Relaxed structures: NiOs on amorphous Al2O3

The learned potential PET-MAD made the oxide and the electrode by melting and quenching. DFT then relaxed the atoms toward forces of 0.1 eV/Å.

A periodic stack of oxide and electrode (Al58Ni49O87Os48), relaxed in r2SCAN:
242
Lattice="10.5 0 0 0 10.5 0 0 0 26.8017" pbc="T T T"
O 7.735 8.405 0.046
Al 10.1 3.328 0.43
O 2.045 5.895 0.472
O 7.121 5.676 0.638
Al 0.412 6.336 0.684
O 4.529 1.683 1.147
O 1.385 3.18 1.082
O 9.302 1.874 1.21
O 4.303 4.563 1.151
O 2.606 9.529 1.337
O 6.762 3.207 1.367
O 10.048 4.917 1.389
Al 5.129 10.366 1.428
O 6.908 0.187 1.456
Al 10.134 0.312 1.573
Al 7.631 1.74 1.763
Al 7.491 8.965 1.758
Al 5.081 3.156 1.946
Al 2.97 5.481 1.862
O 0.443 7.65 1.917
O 5.707 8.58 1.892
O 1.029 0.994 2.322
Al 7.208 5.841 2.396
Al 2 8.291 2.412
O 9.158 9.574 2.418
O 3.268 7.102 2.611
O 8.017 7.404 2.637
Al 1.499 2.803 2.808
Al 2.595 0.303 2.859
O 4.367 0.002 3.058
Al 9.811 4.713 3.144
Al 4.918 7.571 3.107
Al 9.634 7.854 3.21
O 2.29 4.59 3.253
O 8.086 4.58 3.292
O 5.698 5.993 3.293
O 7.753 1.84 3.492
O 5.523 3.355 3.646
O 2.751 1.93 3.678
O 0.039 3.239 3.797
O 1.766 9.428 3.786
O 10.176 6.199 3.882
Al 7.299 3.365 4.348
O 4.89 8.486 4.609
Al 5.104 4.741 4.726
Al 5.076 10.244 4.664
Al 8.117 0.859 4.928
O 10.036 8.305 4.942
O 9.889 0.559 4.964
Al 2.575 5.075 4.991
Al 0.558 9.708 5.13
O 6.696 10.49 5.141
O 4.005 6.113 5.201
Al 10.254 2.299 5.329
Al 3.006 2.127 5.422
O 3.655 3.746 5.494
O 6.614 4.476 5.599
Al 10.336 6.62 5.63
O 3.844 0.565 5.693
O 8.475 2.553 5.699
O 1.35 5.77 5.938
O 1.335 2.25 6.037
Al 4.739 7.488 6.05
O 9.069 5.713 6.4
O 6.292 6.979 6.595
O 1.457 9.735 6.589
Al 7.349 5.593 6.816
Al 3.102 10.168 7.087
O 3.899 8.554 7.163
Ni 7.506 2.922 7.585
Ni 1.921 5.69 7.86
Ni 1.302 1.962 8.028
Ni 0.52 7.814 8.196
Ni 9.066 9.504 8.234
Ni 5.318 2.023 8.29
Ni 3.138 3.53 8.304
Os 9.922 5.405 8.39
Ni 5.976 7.091 8.535
Ni 1.026 10.112 8.525
Ni 5.292 4.573 8.702
Ni 4.929 9.493 8.687
Ni 7.425 0.77 8.833
Ni 3.001 7.773 8.902
Os 3.305 0.992 9.225
Ni 9.775 1.127 9.183
Os 7.514 5.252 9.297
Ni 9.001 3.279 9.394
Ni 9.086 7.429 9.505
Os 0.948 3.747 9.586
Os 7.067 8.905 9.732
Ni 6.71 2.978 9.882
Os 3.442 5.446 10.106
Os 1.153 6.373 10.061
Os 4.232 3.037 10.427
Os 5.553 0.378 10.536
Ni 1.087 8.776 10.523
Ni 9.406 9.695 10.488
Ni 3.377 9.482 10.614
Os 1.318 0.823 10.734
Os 5.023 7.404 10.663
Os 9.664 5.222 10.984
Os 7.882 1.244 11.297
Ni 5.686 4.975 11.265
Os 7.492 6.764 11.315
Os 10.129 2.522 11.485
Ni 2.727 7.463 11.7
Os 2.217 3.56 11.79
Ni 7.921 3.823 11.939
Os 9.862 7.662 11.932
Os 3.612 1.091 12.154
Os 5.864 2.604 12.241
Os 7.577 9.312 12.199
Ni 4.957 9.302 12.371
Ni 1.908 9.768 12.637
Os 9.878 0.135 12.69
Os 1.033 5.841 12.78
Ni 5.685 6.991 12.948
Os 3.652 5.417 12.988
Ni 1.28 1.764 13.213
Ni 8.611 5.821 13.277
Ni 6.339 0.517 13.441
Ni 10.163 3.91 13.413
Ni 8.489 2.082 13.569
Os 6.264 4.671 13.724
Ni 4.09 2.909 13.968
Ni 0.856 8.016 14.031
Os 3.45 8.067 13.953
Os 8.835 8.24 14.194
Ni 1.919 3.892 14.271
Ni 6.266 8.712 14.385
Os 3.913 10.473 14.521
Os 0.9 10.449 14.797
Ni 6.372 2.439 14.865
Ni 8.39 4.052 15.028
Os 8.603 0.235 15.159
Ni 10.105 6.122 15.237
Os 2.204 6.16 15.172
Os 4.837 6.274 15.195
Os 7.418 6.592 15.27
Os 10.32 2.268 15.407
Os 2.392 1.883 15.625
Os 6.076 0.215 15.886
Ni 3.721 4.136 16.078
Os 2.257 8.623 16.153
Os 6.262 4.399 16.316
Ni 4.813 8.529 16.384
Os 10.186 8.676 16.359
Ni 7.504 8.84 16.558
Ni 1.312 4.108 16.692
Os 7.962 2.268 16.93
Os 3.734 0.275 17.18
Os 5.286 2.262 17.191
Os 9.459 4.434 17.155
Os 1.191 0.291 17.312
Os 3.447 6.512 17.423
Os 0.891 6.576 17.38
Ni 6.1 6.7 17.426
Os 8.7 6.722 17.413
Os 9.183 0.154 17.619
Ni 10.345 2.317 17.912
Os 2.916 2.583 17.987
Ni 6.697 0.281 18.175
Ni 4.784 4.629 18.201
Ni 7.305 4.81 18.402
Ni 3.029 8.755 18.381
Ni 9.721 8.49 18.712
O 2.583 3.673 19.684
Al 2.789 5.517 19.73
O 3.73 8.573 20.122
Al 8.939 4.206 20.186
O 6.829 10.062 20.24
O 7.251 4.892 20.306
O 8.369 2.464 20.531
O 6.302 7.617 20.6
O 9.552 8.209 20.58
Al 5.275 9.143 20.646
O 0.094 3.463 20.679
O 1.692 6.706 20.744
Al 7.847 8.56 20.712
Al 5.92 5.867 20.867
O 0.847 1.163 21.027
Al 7.279 1.175 21.018
Al 1.803 2.838 21.031
O 4.161 5.524 20.974
Al 9.798 1.876 21.445
O 9.624 5.51 21.447
Al 0.042 6.999 21.37
Al 2.854 7.896 21.468
O 5.973 1.707 21.931
O 8.718 0.474 21.979
O 2.954 1.738 22.024
O 1.837 9.139 22.182
O 4.765 9.713 22.179
Al 1.806 0.402 22.252
O 1.936 4.297 22.291
Al 0.153 4.38 22.431
O 7.779 8.495 22.529
Al 4.513 2.041 22.731
O 6.317 5.829 22.695
Al 3.431 5.171 22.814
O 3.435 7.053 22.881
O 10.16 2.741 22.962
O 4.655 3.779 23.06
O 0.232 7.296 23.188
Al 6.764 7.367 23.414
Al 8.502 9.924 23.367
Al 6.238 4.306 23.645
O 0.989 0.171 23.84
O 7.599 3.191 23.788
Al 1.059 8.822 23.802
Al 5.338 9.973 23.768
O 10.009 4.907 24.078
O 7 10.465 24.131
O 4.565 1.037 24.248
O 5.444 8.231 24.246
Al 9.617 6.549 24.439
Al 9.397 3.232 24.498
O 9.624 9.083 24.461
Al 7.36 1.614 24.618
O 3.369 5.517 24.648
Al 3.844 7.284 24.672
O 9.075 1.3 24.822
O 7.803 6.802 24.753
O 2.477 8.582 25.089
Al 0.251 0.835 25.33
O 5.946 4.631 25.379
O 0.446 2.704 25.655
O 3.646 3.1 25.877
Al 4.718 1.591 26.033
O 6.417 2.125 25.963
O 2.011 0.826 26.133
O 8.744 3.757 26.146
Al 4.257 4.925 26.057
O 10.142 7.108 26.091
O 4.86 6.792 26.204
Al 9.33 8.724 26.16
Al 6.67 6.963 26.283
Al 2.086 2.57 26.39
Al 2.851 9.799 26.394
O 4.57 10.239 26.474
Al 7.064 3.954 26.586
O 10.25 10.133 26.727

A periodic stack of oxide and electrode (Al58Ni49O87Os48), relaxed in r2SCAN:
242
Lattice="10.5 0 0 0 10.5 0 0 0 27.3368" pbc="T T T"
O 6.817 8.473 0.024
Al 0.463 0.312 0.116
Al 8.656 8.628 0.062
O 6.165 3.381 0.279
O 3.5 4.188 0.394
O 8.927 4.549 0.428
Al 2.774 5.913 0.412
O 4.084 1.253 0.559
Al 5.836 1.687 0.637
O 6.221 5.851 0.568
Al 2.891 2.555 0.754
Al 3.612 10.005 0.881
O 1.821 9.821 0.965
Al 7.269 4.537 1.155
O 1.118 5.944 1.166
Al 1.135 7.981 1.204
Al 5.699 7.519 1.261
O 9.835 8.194 1.399
Al 10.12 5.188 1.591
O 3.998 6.736 1.594
O 10.278 0.993 1.728
O 4.996 9.376 1.832
O 6.225 1.344 2.331
O 2.418 2.416 2.464
O 8.958 6.107 2.545
O 8.105 9.654 2.56
Al 0.629 2.236 2.662
O 0.23 3.954 2.68
O 6.688 7.52 2.713
O 7.381 3.993 2.821
O 1.908 7.845 2.846
Al 6.357 10.066 2.847
Al 8.561 7.897 2.903
Al 3.273 6.671 3.218
Al 9.369 0.302 3.27
O 2.702 5.031 3.562
Al 6.75 2.533 3.676
Al 3.097 3.325 3.9
Al 8.138 5.361 3.985
O 8.024 1.261 4.118
O 0.137 1.386 4.096
Al 0.848 4.826 4.281
Al 1.082 8.26 4.331
O 10.132 9.296 4.271
O 4.706 2.711 4.354
Al 6.191 7.49 4.489
O 6.055 9.462 4.458
O 4.281 7.299 4.553
O 8.289 7.284 4.619
O 6.423 5.644 4.686
O 9.607 4.739 4.852
O 1.622 3.306 5.006
O 1.043 6.555 4.963
O 7.167 3.178 5.368
O 2.173 9.066 5.433
Al 0.598 1.957 5.694
Al 7.972 1.579 5.924
Al 3.516 8.027 5.992
Al 4.787 2.252 6.127
Al 6.507 4.641 6.13
Al 9.992 9.643 6.147
Al 6.05 9.762 6.231
O 6.555 7.926 6.282
O 6.152 1.089 6.419
O 9.529 2.508 6.384
O 8.385 10.322 6.404
O 0.768 0.357 6.467
O 3.216 1.559 6.524
Al 8.261 7.236 6.47
Al 9.426 4.304 6.61
O 4.304 9.466 6.645
O 10.02 7.9 6.706
O 8.015 5.437 6.756
Al 0.922 6.65 6.806
Al 2.601 10.395 6.814
O 5.113 3.858 6.872
O 2.583 7.126 7.191
O 0.369 5.056 7.277
Ni 6.305 7.911 8.177
Ni 2.581 2.289 8.391
Ni 7.875 9.829 8.365
Ni 6.562 1.637 8.544
Ni 0.148 1.655 8.856
Ni 4.751 6.166 8.857
Ni 2.798 8.148 8.911
Os 5.284 3.749 8.952
Ni 8.524 3.425 9.131
Ni 1.997 0.133 9.22
Ni 8.378 7.433 9.197
Os 0.634 4.018 9.356
Ni 10.237 9.664 9.373
Ni 8.609 1.093 9.836
Os 3.072 4.327 9.915
Os 6.955 5.321 9.911
Ni 1.381 6.316 10.039
Os 4.244 1.875 10.326
Os 6.261 0.067 10.357
Os 5.786 7.968 10.396
Os 3.92 9.834 10.424
Os 9.415 5.401 10.513
Ni 1.608 2.134 10.718
Ni 8.268 9.321 10.67
Os 6.793 2.749 10.82
Os 3.715 6.631 10.925
Ni 10.062 7.728 10.868
Os 1.628 8.863 10.929
Os 9.531 2.854 11.362
Ni 5.192 4.573 11.509
Os 10.405 0.222 11.611
Os 7.736 7.08 11.654
Os 1.179 4.501 11.925
Ni 7.946 0.849 12.08
Ni 7.761 4.61 12.343
Ni 1.686 6.936 12.312
Os 2.421 0.139 12.515
Os 3.289 2.846 12.461
Ni 3.876 8.55 12.528
Os 4.948 0.693 12.579
Ni 6.562 9.121 12.669
Ni 5.489 6.766 12.845
Ni 9.905 6.439 12.879
Ni 9.139 8.816 12.864
Os 0.832 2.199 13.133
Os 3.436 5.346 13.088
Os 5.804 3.02 13.382
Ni 0.992 8.796 13.719
Os 9.543 0.415 14.026
Os 8.291 2.654 13.961
Os 10.039 4.363 13.976
Ni 6.821 0.581 14.091
Os 7.722 6.957 14.077
Ni 1.382 6.291 14.508
Ni 1.924 3.913 14.609
Os 3.606 9.631 14.633
Os 3.495 1.764 14.717
Ni 5.978 5.537 14.909
Os 3.785 7.024 14.887
Os 1.345 0.302 15.111
Ni 5.897 8.365 15.074
Os 8.246 9.147 15.209
Ni 4.162 4.167 15.447
Os 9.88 7.202 15.478
Ni 0.021 2.348 15.565
Ni 8.259 5.043 15.571
Ni 6.476 3.033 15.665
Os 5.402 0.326 15.925
Ni 8.162 1.066 15.967
Os 1.855 8.423 16.259
Os 0.161 4.764 16.447
Os 2.47 5.77 16.723
Ni 2.148 3.165 16.907
Os 7.469 7.001 16.938
Ni 3.035 0.233 16.997
Ni 4.474 2.301 16.952
Ni 4.369 8.771 16.982
Os 8.668 3.138 17.106
Os 4.965 6.457 17.066
Os 9.947 9.239 17.136
Os 0.773 0.792 17.492
Os 7.243 9.666 17.495
Os 6.617 4.605 17.617
Ni 6.733 1.741 17.774
Os 0.427 6.969 17.823
Ni 8.933 0.854 18.247
Os 4.078 4.353 18.162
Ni 8.972 5.39 18.185
Os 5.062 0.159 18.446
Os 0.156 2.891 18.533
Ni 2.933 7.436 18.451
Ni 5.913 8.086 18.692
Ni 2.818 1.909 18.792
Ni 8.757 7.878 18.752
Ni 1.546 4.88 18.856
Os 5.163 2.464 19.391
Ni 7.706 3.277 19.37
Al 5.746 5.139 20.233
O 3.254 8.374 20.234
Al 10.113 0.763 20.289
O 0.027 2.516 20.524
O 6.352 6.986 20.459
O 1.61 5.154 20.709
O 0.421 9.702 20.738
O 6.116 3.385 20.918
Al 4.68 7.631 20.996
O 9.35 7.357 21.144
O 4.32 5.817 21.152
Al 0.326 6.293 21.177
Al 1.95 9.023 21.192
O 9.07 0.428 21.678
Al 7.64 7.074 21.737
Al 3.026 4.687 21.764
Al 9.486 9.184 21.919
O 1.425 7.489 21.958
Al 0.257 3.353 22.068
O 6.64 0.846 22.204
O 5.066 8.843 22.225
O 2.008 3.224 22.314
Al 5.645 2.288 22.49
O 10.363 5.106 22.519
O 7.82 8.647 22.511
O 7.15 5.726 22.668
O 2.37 9.96 22.689
Al 8.259 1.555 22.944
O 4.358 3.613 22.856
O 9.688 2.56 23.148
Al 6.721 9.85 23.147
O 4.283 1.108 23.268
Al 3.028 2.323 23.447
O 2.935 5.618 23.403
Al 4.074 9.745 23.377
O 7.021 2.911 23.488
Al 2.059 7.098 23.522
O 10.358 9.248 23.498
Al 7.105 4.591 23.959
Al 1.153 10.369 23.983
O 7.998 0.303 24.296
O 1.597 1.512 24.291
Al 10.205 5.344 24.256
O 3.126 8.258 24.334
Al 4.051 4.638 24.352
O 0.622 6.852 24.524
O 5.59 9.567 24.539
O 8.582 4.934 24.905
O 3.07 3.334 25.053
O 5.658 4.7 25.111
Al 10.366 8.407 25.088
Al 1.454 2.767 25.522
O 0.403 4.185 25.496
O 0.885 9.815 25.695
Al 8.224 0.796 25.954
O 9.125 7.746 26.016
Al 3.362 7.833 25.995
O 9.05 2.237 26.209
Al 9.246 3.886 26.16
O 3.907 6.119 26.229
Al 5.89 9.56 26.257
O 6.572 0.641 26.744
O 4.23 9.157 26.752
Al 5.151 4.817 26.875
O 9.215 10.262 27.014
O 1.468 1.978 27.129
O 2.066 7.534 27.086

A periodic stack of oxide and electrode (Al58Ni49O87Os48), relaxed in r2SCAN:
242
Lattice="10.5 0 0 0 10.5 0 0 0 27.6266" pbc="T T T"
O 4.361 4.931 0.003
O 6.435 10.17 0.03
O 7.123 3.462 0.179
Al 6.193 8.481 0.216
Al 5.432 3.58 0.397
O 0.77 1.353 0.608
O 7.846 7.88 0.662
Al 0.966 3.126 0.836
Al 6.068 0.966 1.058
Al 2.905 4.995 1.116
O 4.7 8.336 1.083
O 0.749 9.275 1.064
Al 8.222 3.169 1.488
O 1.673 6.178 1.624
O 9.977 3.608 1.728
Al 0.525 7.537 1.703
O 2.524 3.326 1.768
O 7.666 1.47 1.94
Al 1.03 0.247 2.018
O 5.149 3.558 2.171
O 6.317 6.576 2.401
O 9.555 6.673 2.443
O 5.009 0.949 2.501
Al 4.759 7.403 2.499
Al 7.928 7.404 2.468
O 3.82 5.904 2.593
Al 3.722 2.361 2.717
O 7.847 4.44 2.66
O 2.581 0.604 2.796
Al 6.133 4.858 2.88
Al 8.329 0.326 3.145
O 10.121 0.338 3.083
Al 9.662 4.94 3.13
O 7.766 9.121 3.153
Al 2.193 6.187 3.378
Al 4.063 10.285 3.437
O 1.39 7.834 3.466
O 0.806 5.146 3.908
O 4.504 8.569 3.852
O 3.403 2.798 4.459
O 7.899 6.893 4.492
O 5.952 4.867 4.598
Al 10.236 0.315 4.904
O 8.367 0.717 4.933
O 9.068 4.397 4.862
Al 7.985 8.59 4.917
O 2.922 5.723 5.045
Al 0.754 8.364 5.036
O 4.279 0.383 5.096
O 0.367 1.975 5.092
O 9.657 9.067 5.124
Al 7.584 5.353 5.283
O 1.363 10.028 5.365
Al 1.935 2.65 5.555
Al 4.543 5.316 5.632
Al 1.269 5.481 5.643
Al 4.976 8.469 5.689
Al 4.498 2.099 5.876
Al 9.851 3.219 5.926
O 6.614 9.107 5.869
O 0.697 7.02 6.122
O 5.138 6.818 6.238
Al 2.854 10.456 6.187
O 0.987 3.943 6.378
O 6.195 1.985 6.503
O 3.527 8.931 6.586
Al 7.695 0.963 6.715
O 2.863 1.652 6.681
O 4.592 3.858 6.651
O 7.334 4.866 6.92
O 8.885 2.3 7.012
Al 6.285 3.567 7.528
Ni 7.468 8.615 7.65
Ni 0.513 7.436 7.979
Ni 4.948 6.855 8.21
Ni 8.034 6.203 8.266
Ni 3.07 8.392 8.345
Ni 4.049 4.393 8.582
Ni 9.369 1.986 8.891
Ni 5.526 9.146 8.941
Ni 5.569 0.975 9.113
Ni 0.05 10.092 9.295
Os 7.945 10.408 9.294
Os 2.643 6.277 9.357
Ni 1.773 3.972 9.486
Os 8.924 8.049 9.5
Ni 10.264 5.762 9.638
Os 3.512 2.136 9.697
Os 8.181 4.115 9.671
Ni 5.812 3.325 9.835
Os 6.157 5.829 9.959
Ni 2.717 9.969 9.968
Os 1.154 1.579 10.091
Os 1.003 8.003 10.187
Os 4.262 7.72 10.663
Os 10.215 3.573 10.887
Ni 9.46 1.048 11.039
Os 6.794 8.296 10.975
Os 7.095 1.507 11.141
Os 4.09 4.906 11.094
Ni 8.239 6.227 11.136
Os 5.059 10.248 11.225
Os 1.382 5.532 11.52
Ni 8.909 9.414 11.597
Ni 2.26 3.274 11.711
Ni 2.807 0.901 11.801
Ni 0.799 9.937 11.779
Os 4.696 2.435 11.893
Os 7.026 4.051 11.972
Os 10.204 7.404 12.191
Ni 5.834 6.341 12.404
Ni 2.994 9.04 12.398
Ni 0.661 1.756 12.58
Os 3.361 6.689 12.873
Os 8.817 2.506 13.004
Os 9.404 5.1 12.952
Os 7.117 10.276 13.12
Os 7.883 7.767 13.3
Ni 5.301 8.523 13.407
Ni 9.632 0.142 13.51
Os 4.43 0.396 13.627
Ni 6.408 2.132 13.63
Ni 0.84 3.872 13.719
Ni 2.847 2.474 13.823
Os 4.997 4.204 13.76
Ni 1.12 6.432 13.933
Os 1.892 0.186 14.012
Ni 0.394 8.691 14.049
Os 7.229 5.429 14.346
Ni 2.771 4.883 14.659
Os 2.902 8.4 14.899
Os 4.77 6.53 14.963
Ni 0.209 1.796 15.088
Ni 9.39 6.582 15.133
Os 9.106 3.806 15.192
Os 8.133 1.296 15.255
Ni 4.591 2.152 15.333
Os 8.818 9.252 15.426
Ni 6.052 10.158 15.353
Os 6.617 3.348 15.757
Os 6.964 7.59 15.879
Os 0.702 4.951 16.024
Os 3.598 0.17 16.245
Ni 2.307 2.98 16.177
Os 0.987 10.065 16.219
Ni 4.402 4.369 16.264
Os 0.78 7.534 16.394
Os 3.012 6.501 16.817
Os 4.762 8.456 16.776
Os 7.749 5.326 16.922
Ni 6.152 1.345 17.192
Os 9.502 0.63 17.267
Os 0.199 2.879 17.473
Ni 5.575 6.103 17.476
Os 7.314 9.727 17.451
Ni 8.253 2.804 17.554
Ni 4.042 2.334 17.736
Ni 2.485 9.064 17.843
Os 1.869 1.135 17.885
Os 9.737 6.129 18.041
Os 9.621 8.697 17.952
Ni 6.072 3.712 18.064
Os 1.611 4.729 18.347
Ni 7.557 7.413 18.279
Ni 3.933 4.706 18.503
Ni 4.748 10.284 18.496
Ni 1.337 7.273 18.785
Ni 4.016 7.333 18.804
Ni 9.78 4.152 19.305
O 5.506 10.143 20.404
O 9.247 2.916 20.749
O 2.295 4.743 20.654
O 4.144 7.328 20.658
O 1.274 7.346 20.781
Al 2.749 6.365 21.039
O 6.33 2.481 21.113
Al 9.179 6.437 21.11
Al 4.436 8.972 21.139
O 1.188 1.989 21.211
Al 7.767 3.562 21.248
O 2.828 9.807 21.246
Al 6.529 0.698 21.336
O 7.702 5.37 21.303
Al 1.261 8.965 21.395
O 0.054 10.234 21.405
O 8.248 0.563 21.642
Al 9.977 1.532 21.569
O 8.66 8.025 21.55
O 3.561 2.288 21.671
Al 2.097 3.404 21.676
Al 2.458 0.905 21.83
Al 5.001 3.129 22.1
O 5.033 4.85 22.111
Al 9.048 9.559 22.13
Al 6.603 5.294 22.694
O 4.845 8.505 22.795
O 10.036 6.065 22.872
O 2.759 6.478 22.856
O 5.84 0.474 22.988
O 7.508 3.697 23.1
O 1.075 8.55 23.136
O 10.088 2.168 23.337
Al 1.106 6.82 23.4
O 1.91 0.621 23.494
O 2.046 3.558 23.482
Al 4.292 6.949 23.678
O 4.982 2.965 23.948
O 6.199 6.52 23.86
O 9.402 9.834 23.872
Al 8.702 2.871 24.192
Al 5.218 9.588 24.16
Al 0.693 9.927 24.272
Al 5.963 1.57 24.365
Al 1.244 2.07 24.375
Al 3.481 3.78 24.565
Al 9.621 5.728 24.638
O 7.681 1.49 24.892
O 4.009 5.465 24.942
O 6.893 9.163 24.861
O 4.062 8.309 25.04
O 0.799 6.184 25.061
Al 6.954 7.416 25.139
O 9.256 4.16 25.173
Al 8.324 10.283 25.203
O 4.866 0.505 25.252
O 0.449 0.924 25.506
O 8.617 7.01 25.512
O 2.808 2.479 25.606
O 1.155 9 25.74
Al 2.808 8.725 26.257
Al 3.74 1.187 26.433
Al 4.356 6.29 26.476
O 5.91 7.171 26.558
O 9.258 9.695 26.617
Al 1.216 6.126 26.789
O 2.784 7.032 26.901
Al 9.11 7.969 27.032
O 2.797 10.338 27
Al 0.67 10.373 26.974
O 1.541 4.485 27.402
O 4.855 1.962 27.623
O 10.476 7.069 27.587

A periodic stack of oxide and electrode (Al58Ni49O87Os48), relaxed in r2SCAN:
242
Lattice="10.5 0 0 0 10.5 0 0 0 28.1212" pbc="T T T"
O 4.928 3.269 0.146
Al 3.986 1.74 0.181
O 5.321 0.431 0.438
Al 2.379 5.984 0.418
O 5.987 8.012 0.417
Al 9.626 5.791 0.46
Al 4.695 9.29 0.58
Al 6.542 3.73 0.709
O 9.018 4.086 0.656
Al 9.957 10.032 0.819
Al 7.013 0.519 0.873
O 7.429 2.213 0.913
O 10.101 1.258 1.064
O 0.743 5.526 1.069
O 8.567 6.918 1.095
O 2.616 7.545 1.236
O 1.312 9.824 1.301
Al 1.475 1.26 1.572
Al 9.146 2.599 1.714
O 6.159 5.305 1.669
Al 6.986 7.031 1.656
O 3.343 1.808 1.993
O 2.978 4.962 1.982
O 4.232 9.408 2.293
O 0.692 2.925 2.437
O 9.561 9.333 2.38
Al 1.318 4.576 2.48
O 6.951 10.262 2.486
Al 4.603 5.23 2.6
Al 3.235 8.035 2.777
O 8.358 2.651 3.262
O 4.516 6.871 3.255
O 7.213 7.804 3.299
Al 0.587 9.495 3.339
O 1.244 0.62 3.357
Al 5.393 10.177 3.426
Al 3.992 2.451 3.502
Al 8.221 9.441 3.551
O 5.388 1.405 3.816
O 4.836 4.033 3.867
O 1.873 8.282 3.871
Al 1.005 2.172 4.088
O 0.925 4.834 4.144
Al 7.124 1.919 4.23
Al 5.804 7.493 4.369
O 2.602 2.821 4.557
O 5.296 9.077 4.746
O 7.846 0.379 4.803
O 9.775 9.361 4.75
O 6.225 6.068 5.303
O 10.464 1.806 5.401
Al 1.774 7.459 5.507
O 6.731 2.991 5.583
Al 10.435 5.12 5.566
O 0.1 6.84 5.609
Al 2.541 4.323 5.657
Al 5.54 4.354 5.654
O 2.801 6.104 5.794
Al 9.257 0.567 5.864
O 8.796 4.776 6.058
Al 9.903 8.357 6.275
O 0.976 4.014 6.545
Al 7.591 6.063 6.499
O 4.06 4.048 6.574
O 1.292 8.766 6.558
O 8.33 7.603 6.729
Al 7.847 3.435 6.923
O 8.9 2.015 7.134
Al 0.247 2.477 7.166
O 9.705 9.956 7.208
O 6.644 4.755 7.305
O 1.339 1.141 7.531
Ni 3.598 5.59 7.9
Al 1.038 9.935 7.866
Ni 8.591 7.506 8.68
Ni 3.9 3.024 8.787
Ni 5.753 5.151 8.966
Ni 8.283 2.057 9.09
Ni 1.789 4.4 9.086
Ni 9.11 9.969 9.09
Ni 1.714 1.8 9.292
Ni 8.105 4.655 9.424
Ni 10.357 6.112 9.362
Os 5.941 0.849 9.475
Os 2.186 6.806 9.503
Ni 2.982 9.219 9.458
Ni 6.807 8.943 9.633
Os 4.64 7.312 9.892
Ni 0.623 8.703 9.926
Os 10.237 3.572 9.979
Ni 5.786 3.118 10.329
Os 3.831 4.825 10.445
Os 7.076 6.638 10.445
Os 3.815 1.394 10.626
Os 10.146 1.256 10.783
Os 7.847 0.334 10.966
Os 8.881 8.314 10.971
Os 4.919 9.589 11.02
Os 1.853 0.014 11.328
Ni 1.915 2.898 11.316
Os 7.964 3.057 11.363
Os 1.385 5.37 11.485
Os 9.274 5.536 11.522
Os 2.796 7.99 11.689
Os 6.034 4.907 12.145
Ni 5.883 1.242 12.305
Ni 4.247 3.152 12.389
Os 0.363 7.657 12.386
Ni 10.232 3.451 12.5
Os 5.273 7.409 12.467
Ni 9.818 9.956 12.613
Ni 6.993 9.346 12.657
Os 3.601 5.509 12.947
Os 7.731 6.893 13.035
Ni 3.249 1.197 13.125
Os 0.821 1.426 13.159
Ni 8.654 1.625 13.208
Ni 4.664 9.831 13.532
Ni 1.902 3.643 13.585
Os 8.182 4.414 13.686
Os 1.931 9.517 13.747
Os 0.008 5.642 13.845
Os 6.163 2.924 14.134
Os 3.533 7.671 14.345
Os 6.807 0.379 14.579
Os 5.925 5.58 14.661
Ni 6.055 8.155 14.722
Os 8.444 8.812 14.694
Os 10.137 0.198 14.937
Os 0.297 7.947 14.941
Ni 10.441 3.33 15.063
Os 3.895 3.643 15.073
Os 2.269 5.631 15.132
Ni 4.538 1.2 15.182
Os 2.059 1.623 15.414
Ni 8.445 6.467 15.381
Os 8.339 2.098 15.637
Ni 3.438 9.627 15.934
Ni 8.374 4.362 16.303
Os 0.081 5.737 16.534
Ni 5.706 9.803 16.484
Os 4.692 7.358 16.6
Os 5.936 3.98 16.693
Os 1.22 9.828 16.652
Ni 6.291 1.562 16.824
Os 8.342 10.343 16.869
Os 1.586 3.635 16.971
Os 2.043 7.47 16.975
Os 7.285 8.021 16.951
Os 10.478 1.597 17.055
Ni 9.835 8.239 17.249
Os 3.69 5.037 17.288
Ni 4.022 2.533 17.37
Ni 2.251 1.127 18.136
Ni 9.846 3.953 18.114
Os 8.471 6.204 18.066
Ni 4.511 0.372 18.19
Os 5.995 6.09 18.343
Ni 8.379 1.869 18.357
Ni 2.873 9.273 18.532
Ni 1.521 5.615 18.581
Ni 5.278 8.617 18.613
Ni 7.444 3.994 18.65
Ni 6.816 10.423 18.693
Ni 0.198 10.24 18.807
Ni 3.615 6.95 18.889
Ni 5.989 2.098 19.011
Ni 2.704 3.584 19.181
Ni 0.538 2.309 19.291
Ni 5.012 4.129 19.286
O 9.131 6.382 19.893
Al 9.899 4.757 20.421
O 0.561 9.045 20.531
Al 10.124 7.542 20.803
O 2.77 4.161 20.996
O 0.234 3.053 21.072
O 0.611 5.979 21.118
Al 5.24 5.432 21.329
O 6.741 6.363 21.631
O 8.642 0.932 21.709
O 8.684 4.188 21.75
Al 1.859 2.92 21.814
O 8.78 8.235 21.774
Al 1.412 9.939 21.791
O 2.027 1.176 22.043
Al 9.285 2.49 21.957
Al 2.165 5.648 21.992
O 3.869 6.328 22.027
O 3.01 9.481 22.447
Al 8.903 9.894 22.416
Al 7.509 5.128 22.644
Al 7.23 7.714 22.712
O 5.985 4.229 22.774
O 0.114 9.939 23.042
Al 3.445 0.694 23.053
O 1.856 7.123 23.068
Al 3.62 7.854 23.148
O 1.697 4.069 23.21
O 5.483 8.128 23.228
O 3.899 2.434 23.393
O 7.564 9.435 23.525
O 9.847 2.467 23.641
O 7.997 6.379 23.86
Al 5.574 2.961 23.99
O 4.585 0.063 24.2
Al 5.963 9.501 24.239
O 7.038 2.096 24.448
Al 3.028 3.854 24.536
Al 0.259 3.69 24.621
O 10.454 5.446 24.64
Al 1.282 6.667 24.67
Al 0.349 9.73 24.77
Al 8.695 1.779 24.867
O 2.726 5.59 24.988
O 10.493 7.969 25.01
O 3.397 8.166 25.012
O 4.686 3.816 25.301
Al 9.155 6.672 25.264
O 1.819 0.021 25.368
O 9.342 0.115 25.408
O 1.718 2.959 25.442
Al 3.851 9.882 25.825
O 9.386 3.045 25.932
O 5.701 9.263 25.994
Al 3.511 6.706 26.148
O 5.354 6.44 26.224
O 8.033 7.92 26.174
Al 2.155 1.503 26.333
O 3.869 1.142 26.504
Al 6.339 7.782 26.724
Al 8.918 9.365 26.662
Al 5.092 4.619 26.833
O 9.291 5.718 26.832
Al 8.592 4.115 27.009
O 1.864 7.086 27.038
O 6.874 4.342 27.174
O 3.625 5.394 27.493
O 10.498 9.115 27.476
O 3.4 9.228 27.508
O 2.066 1.737 28.06
Al 1.761 8.632 28.061
O 8.234 10.128 28.091
